Relaxed point defects in TaRu3C (Pm-3m)

Each is one defect in a periodic cell, named by the atoms that it adds and removes. Nearby atoms may have rearranged, and its site needn't be the most stable one. Unless it was free, the lattice is the bulk crystal's, which may come from another functional.

One interstitial H atom (C8HRu24Ta8), relaxed in r2SCAN with the lattice free:
41
Lattice="8.0841 0.1007 0.1007 0.1007 8.0841 0.1007 8.2856 8.2856 8.2856" pbc="T T T"
Ta 0.016 0.014 0.01
Ru 6.107 2.145 0.167
Ru 2.147 6.104 0.167
Ru 6.148 6.145 0.171
Ru 3.933 1.83 1.827
Ru 1.833 3.931 1.827
C 1.9 1.897 1.894
Ru 8.02 2.071 2.067
Ru 2.073 8.018 2.067
Ru 6.321 4.186 2.23
C 6.23 6.227 2.168
Ru 8.258 6.205 2.242
Ru 4.189 6.318 2.23
Ru 6.208 8.255 2.242
C 5.748 2.277 2.274
C 2.28 5.746 2.274
H 3.18 3.177 3.174
Ru 10.018 10.015 4.129
Ta 4.241 4.239 4.235
Ta 8.186 4.167 4.164
Ru 6.175 6.173 4.202
Ta 4.17 8.183 4.164
Ta 8.21 8.207 4.188
Ru 10.32 6.419 4.284
Ru 6.421 10.317 4.284
C 10.465 10.462 5.944
C 6.238 6.235 6.232
Ru 8.261 6.245 6.242
Ru 6.248 8.258 6.242
C 10.258 6.328 6.325
Ru 12.292 6.273 6.27
Ru 10.332 8.356 6.303
C 6.331 10.255 6.325
Ru 8.358 10.329 6.303
Ru 6.276 12.289 6.27
Ru 12.374 10.418 6.516
Ru 10.421 12.371 6.516
Ru 10.258 10.255 8.216
Ta 12.279 8.308 8.305
Ta 8.311 12.276 8.305
Ta 12.355 12.352 8.381
